Relaxed crystal structures

KTbS2 (R-3m), relaxed in r2SCAN+rVV10:
{"group": "R-3m", "cell": {"a": 4.036, "c": 21.801}, "sites": [["K", "3a", 0, 0, 0], ["Tb", "3b", 0, 0, 0.5], ["S", "6c", 0, 0, 0.2351]]}

CuBS2 (P-4m2), relaxed in r2SCAN+rVV10:
{"group": "P-4m2", "cell": {"a": 3.236, "c": 5.342}, "sites": [["B", "1a", 0, 0, 0], ["Cu", "1c", 0.5, 0.5, 0.5], ["S", "2g", 0, 0.5, 0.2097]]}

RhBS2 (I-42d), relaxed in r2SCAN+rVV10:
{"group": "I-42d", "cell": {"a": 5.172, "c": 8.334}, "sites": [["Rh", "4a", 0, 0, 0], ["B", "4b", 0, 0, 0.5], ["S", "8d", 0.3077, 0.25, 0.125]]}
